Relaxed structures: amorphous Nb38Te62 oxide

A learned potential made each cell by melting and quenching, and DFT then relaxed it at 0 K.

A cell of the glass, with its volume free (Nb12O68Te19), relaxed in r2SCAN+rVV10:
99
Lattice="11.5386 0 0 0 11.5386 0 0 0 11.5386" pbc="T T T"
O 1.76 3.099 0.063
O 4.928 3.584 0.12
O 10.132 2.808 0.63
O 3.918 9.987 0.649
O 6.062 0.607 0.714
O 8.279 7.851 1.114
O 3.507 1.362 1.164
Nb 3.488 3.467 1.246
O 0.274 4.974 1.426
O 2.927 5.312 1.414
O 0.771 9.901 1.386
O 7.184 2.686 1.457
O 11.532 0.987 1.621
O 7.223 5.542 1.72
Nb 0.184 3.104 1.799
Te 1.534 6.388 2.213
O 7.018 9.998 2.292
Te 8.013 3.963 2.54
O 9.833 10.146 2.48
Te 6.749 0.298 2.593
O 1.853 2.671 2.582
Nb 8.616 8.758 2.682
Nb 0.094 11.005 2.813
O 4.225 3.098 2.89
O 3.122 7.328 3.104
O 1.949 0.062 3.23
O 4.925 0.245 3.167
Nb 3.305 1.284 3.254
O 10.809 3.129 3.423
O 9.861 7.336 3.488
O 6.552 3.988 3.704
O 1.476 5.384 3.774
O 0.525 9.551 4.09
O 10.793 0.572 4.248
Te 4.155 6.132 4.157
O 5.479 7.452 4.405
O 7.816 8.533 4.416
O 8.5 2.421 4.549
O 7.036 11.382 4.707
O 8.261 5.478 4.818
O 3.221 1.592 5.132
Te 10.295 2.192 5.081
Te 9.558 6.766 5.308
O 10.828 5.33 5.494
Nb 6.933 4.137 5.644
Te 6.259 8.766 5.607
O 3.141 6.159 5.717
O 5.561 2.75 5.844
Nb 1.238 5.319 5.808
O 1.44 3.592 5.855
O 0.688 7.562 5.943
Te 0.75 9.405 5.951
O 2.854 9.638 6.005
O 10.019 9.464 6.347
Te 7.116 0.699 6.353
O 5.907 5.379 6.445
O 9.207 0.672 6.536
O 5.006 0.368 6.799
Te 3.984 1.99 6.792
O 7.293 7.658 6.754
O 8.176 3.636 6.984
O 4.879 8.054 7.086
O 7.449 10.54 7.21
O 2.615 0.479 7.585
O 11.352 0.025 7.691
Te 3.441 10.258 7.699
Te 9.513 10.657 7.654
O 1.683 5.453 7.753
Nb 5.978 6.815 8.04
Te 2.665 6.973 8.543
O 1.734 9.933 8.572
O 7.464 5.641 8.722
O 4.271 5.966 8.708
O 10.53 6.892 8.741
O 1.476 2.3 8.821
Te 8.241 3.934 8.964
Nb 0.976 0.386 9.09
O 6.668 2.894 9.064
O 6.267 7.9 9.526
Te 1.78 3.852 9.807
O 0.006 4.422 9.93
O 10.999 1.431 10.031
O 3.602 8.252 10.037
O 1.651 6.517 10.107
O 5.034 1.455 10.178
O 5.346 10.406 10.161
Nb 11.099 6.346 10.265
O 2.517 0.141 10.393
O 0.019 10.602 10.363
O 8.251 1.583 10.599
O 7.517 4.243 10.934
Te 5.12 8.745 11.003
Nb 6.468 2.348 11.052
Te 1.155 9.337 11.178
Nb 4.145 0.125 11.347
O 9.481 5.896 11.277
O 11.335 8.016 11.288
Te 9.883 1.046 11.478
Te 7.642 6.197 11.518

A cell of the glass, with its volume free (Nb12O70Te20), relaxed in r2SCAN+rVV10:
102
Lattice="11.6025 0 0 0 11.6025 0 0 0 11.6025" pbc="T T T"
Te 11.48 3.398 0.024
O 6.855 6.939 0.023
O 10.471 6.47 0.43
O 0.453 1.504 0.632
Te 8.697 1.979 0.747
O 11.445 10.112 0.716
O 1.346 7.972 0.944
Te 3.688 0.496 1.031
Te 6.078 5.559 1.151
Nb 10.903 8.118 1.174
O 2.116 11.106 1.384
O 9.934 3.451 1.497
O 9.093 8.714 1.507
O 9.737 0.693 1.693
O 7.513 4.602 1.659
Nb 0.071 0.153 1.836
Te 2.745 8.786 1.872
Te 7.301 9.049 1.968
O 3.038 2.124 2.194
O 4.631 11.184 2.386
O 3.549 7.148 2.61
O 0.556 3.576 2.728
O 11.208 7.666 2.938
O 6.935 7.546 3.013
O 0.826 0.992 3.336
Te 10.372 4.369 3.288
O 7.673 10.346 3.3
O 3.016 4.564 3.358
O 1.761 9.256 3.376
O 10.653 10.602 3.391
Te 1.936 2.597 3.636
O 6.121 1.329 3.868
O 9.273 2.938 3.934
O 5.506 5.621 3.977
O 8.468 5.62 4.238
Te 3.647 6.088 4.2
Nb 4.963 11.417 4.345
Te 9.18 11.406 4.251
Nb 0.376 8.386 4.603
Te 6.384 3.044 4.699
O 3.459 0.501 4.818
O 4.923 9.546 4.786
Nb 7.102 6.522 4.88
O 11.168 4.025 5.146
O 1.42 7.085 5.136
O 10.298 7.868 5.45
O 7.542 8.495 5.398
O 10.562 1.136 5.538
O 4.684 2.981 5.51
O 0.597 9.941 5.776
O 9.245 10.378 5.832
Te 9.881 2.832 5.959
O 7.264 2.103 6.092
O 5.376 7.252 6.118
O 6.721 4.817 6.185
O 6.066 11.221 6.276
Te 3.17 3.955 6.5
Nb 5.586 8.994 6.551
O 8.215 6.599 6.711
Te 8.969 8.433 6.687
O 2.923 2.243 7.221
Te 11.522 10.91 7.22
O 1.575 0.166 7.435
O 11.135 2.912 7.536
Te 6.249 1.046 7.591
O 1.764 4.733 7.743
O 4.318 4.816 7.658
O 4.228 9.344 7.774
Te 7.6 4.959 7.884
O 6.984 8.741 8.01
O 10.7 5.902 8.15
O 8.07 0.948 8.159
O 0.352 9.428 8.397
O 6.439 3.522 8.641
Nb 0.123 4.341 8.554
O 3.94 0.206 8.695
Te 2.41 1.299 8.839
O 6.39 6.058 8.885
Te 2.548 6.922 8.997
O 6.251 11.149 9.124
Nb 4.88 4.297 9.54
O 8.761 7.079 9.552
Te 8.118 11.056 9.592
O 3.872 2.816 9.685
Nb 3.943 10.051 9.678
O 0.99 6.271 9.826
O 11.074 11.452 9.836
O 0.824 3.135 9.921
Nb 6.843 7.874 9.879
Nb 10.465 6.628 10.003
O 5.099 8.473 10.007
O 2.527 8.58 9.983
O 3.683 5.872 10.059
O 10.503 4.652 10.25
O 2.154 10.951 10.164
Nb 0.447 10.067 10.272
O 10.961 8.409 10.59
O 7.627 9.392 10.667
O 9.951 2.301 10.948
O 7.907 0.545 11.124
O 5.664 4.398 11.268
O 4.425 10.624 11.404

A cell of the glass, with its volume free (Nb12O68Te19), relaxed in r2SCAN+rVV10:
99
Lattice="11.619 0 0 0 11.619 0 0 0 11.619" pbc="T T T"
O 5.908 2.023 0.028
O 9.787 2.76 0.076
Te 2.669 0.561 0.299
O 5.64 5.335 0.338
O 7.584 11.557 0.342
Te 1.094 4.416 0.668
Nb 9.31 4.696 0.661
O 8.642 6.468 0.785
O 11.342 0.591 0.938
O 4.315 0.281 1.262
O 6.387 7.799 1.343
Nb 6.172 0.837 1.388
Te 8.268 8.276 1.536
O 11.054 4.504 1.622
Nb 4.601 7.149 1.635
O 3.21 5.657 1.915
O 2.042 3.306 1.996
O 8.275 4.047 2.031
O 3.802 8.605 2.193
O 9.674 10.461 2.267
O 10.068 7.602 2.371
O 1.76 11.16 2.4
O 6.392 10.789 2.603
Nb 11.214 11.232 2.564
O 6.545 2.071 2.717
Te 3.311 4.233 3.143
O 7.795 8.528 3.367
O 0.283 9.423 3.414
O 5.1 6.444 3.502
Nb 7.532 3.487 3.708
Te 11.267 7.672 3.793
Te 2.55 10.246 3.868
O 11.156 0.806 4.033
O 3.889 11.604 4.124
Nb 6.873 10.045 4.202
O 2.012 4.84 4.3
O 8.386 5.22 4.407
O 8.549 2.373 4.601
O 8.163 11.448 4.592
O 6.001 3.92 4.733
O 5.225 9.133 4.662
Te 4.981 7.247 5.203
O 3.119 7.549 5.311
O 10.251 7.801 5.348
O 1.546 11.129 5.276
O 4.388 2.167 5.462
O 10.366 10.463 5.571
O 6.084 11.525 5.768
Nb 11.527 0.469 5.914
O 4.161 5.373 5.886
O 7.763 9.038 5.866
Te 4.283 0.387 6.055
Nb 8.119 0.924 6.116
Te 8.422 5.931 6.13
Te 2.31 5.766 6.294
O 9.918 1.369 6.489
Te 5.484 3.564 6.556
O 0.911 1.942 6.737
O 7.011 2.324 6.737
O 9.773 4.753 6.749
Te 9.345 9.449 6.761
O 6.906 5.095 6.911
O 2.608 3.979 7.179
O 8.4 11.075 7.42
O 0.048 11.069 7.66
O 2.792 6.731 7.944
O 4.725 1.356 7.956
O 0.403 4.646 8.145
Te 1.399 2.959 8.286
O 10.484 6.735 8.616
Te 10.202 4.599 8.748
Te 6.129 7.695 8.774
O 11.012 2.628 9.128
Te 1.036 10.388 9.076
O 4.209 8.787 9.299
O 7.252 1.277 9.426
O 5.579 3.536 9.448
O 5.013 6.251 9.366
O 7.454 6.442 9.407
Nb 5.294 1.651 9.686
O 11.169 9.362 9.687
Nb 2.975 6.59 9.841
O 0.88 0.343 10.094
O 5.491 11.196 10.108
Te 7.911 11.274 10.089
O 9.685 0.323 10.197
O 2.703 4.894 10.2
O 1.172 7.296 10.319
Te 10.921 7.402 10.331
O 6.564 8.715 10.297
Nb 6.391 4.994 10.394
O 3.543 1.51 10.504
O 8.109 4.337 10.801
O 10.796 5.325 10.751
Nb 10.9 1.587 10.929
Te 4.756 9.615 10.937
O 2.867 10.478 11.041
O 0.888 2.829 11.331
O 3.774 7.343 11.466

A cell of the glass, with its volume free (Nb12O68Te19), relaxed in r2SCAN+rVV10:
99
Lattice="11.3672 0 0 0 11.3672 0 0 0 11.3672" pbc="T T T"
O 5.825 7.606 0.071
Te 2.65 8.371 0.059
O 8.085 3.043 0.349
O 5.39 4.712 0.275
O 3.785 1.021 0.438
O 8.532 8.227 0.428
Nb 4.325 2.854 0.598
Te 1.115 0.103 0.71
Te 10.402 3.93 1.018
O 0.919 4.422 0.98
Nb 6.728 9.11 1.11
O 1.346 7.34 1.224
O 1.998 9.81 1.161
O 5.403 10.366 1.275
O 10.784 10.968 1.256
Te 7.291 1.602 1.412
O 9.718 5.627 1.617
O 5.846 2.67 1.976
O 3.38 3.433 1.982
O 3.646 6.299 2.108
O 8.164 10.052 2.12
O 1.59 0.865 2.384
Te 9.903 9.3 2.484
O 6.357 7.974 2.63
Nb 1.879 6.774 2.928
O 8.217 2.153 3.164
Te 4.447 5.042 3.287
O 10.136 3.943 3.474
O 9.053 7.77 3.513
O 0.149 6.443 3.613
O 7.668 5.67 3.733
Nb 9.7 5.872 3.682
O 2.281 8.298 3.774
O 4.242 1.37 3.906
Nb 2.426 0.927 4.103
O 10.254 10.088 4.126
O 2.758 5.231 4.206
O 10.623 1.345 4.314
Te 6.87 7.305 4.31
O 5.193 6.39 4.514
Te 9.252 2.624 4.639
O 3.364 10.589 4.689
Te 5.706 2.267 4.847
O 2.05 2.465 4.957
O 4.493 3.678 5.334
O 6.799 9.9 5.291
O 1.147 11.27 5.346
O 9.756 5.653 5.543
Te 2.362 9.334 5.654
Te 10.582 0.022 5.754
O 8.498 0.789 5.765
O 3.969 8.266 5.947
O 7.097 3.414 6.095
O 0.683 4.471 6.071
Nb 2.565 4.128 6.168
O 5.653 1.08 6.324
Nb 7.108 10.985 6.616
O 11.012 1.63 6.941
Te 10.44 4.641 7.127
O 2.809 5.693 7.209
Te 6.588 4.685 7.373
O 6.245 7.426 7.425
Te 9.496 8.047 7.363
O 3.004 2.955 7.485
O 11.064 8.938 7.53
O 3.025 10.101 7.458
Te 3.254 0.761 7.599
Nb 4.883 8.539 7.584
O 8.516 9.884 7.552
O 8.255 5.357 7.729
O 10.843 6.288 7.945
O 5.766 10.165 7.878
Te 1.928 7.115 8.398
O 0.55 3.669 8.63
O 7.656 0.632 8.725
O 1.718 0.834 8.706
Nb 11.356 1.694 8.819
O 6.628 3.494 8.929
O 3.766 7.579 8.898
O 4.423 0.826 9.068
O 9.466 2.663 9.084
O 10.419 0.118 9.202
O 8.851 7.804 9.189
Te 8.686 10.675 9.734
Nb 7.873 2.323 9.834
O 1.823 5.838 9.777
O 1.402 8.428 10.032
Nb 1.288 4.074 10.418
Te 6.008 6.01 10.482
O 3.711 9.924 10.454
O 3.051 3.472 10.582
O 10.458 4.685 10.64
O 6.691 10.19 10.623
O 0.445 2.285 10.707
Nb 4.967 11.214 10.697
O 7.892 5.731 10.822
Te 9.441 6.892 10.812
O 8.642 0.773 10.991
O 6.103 1.63 11.017
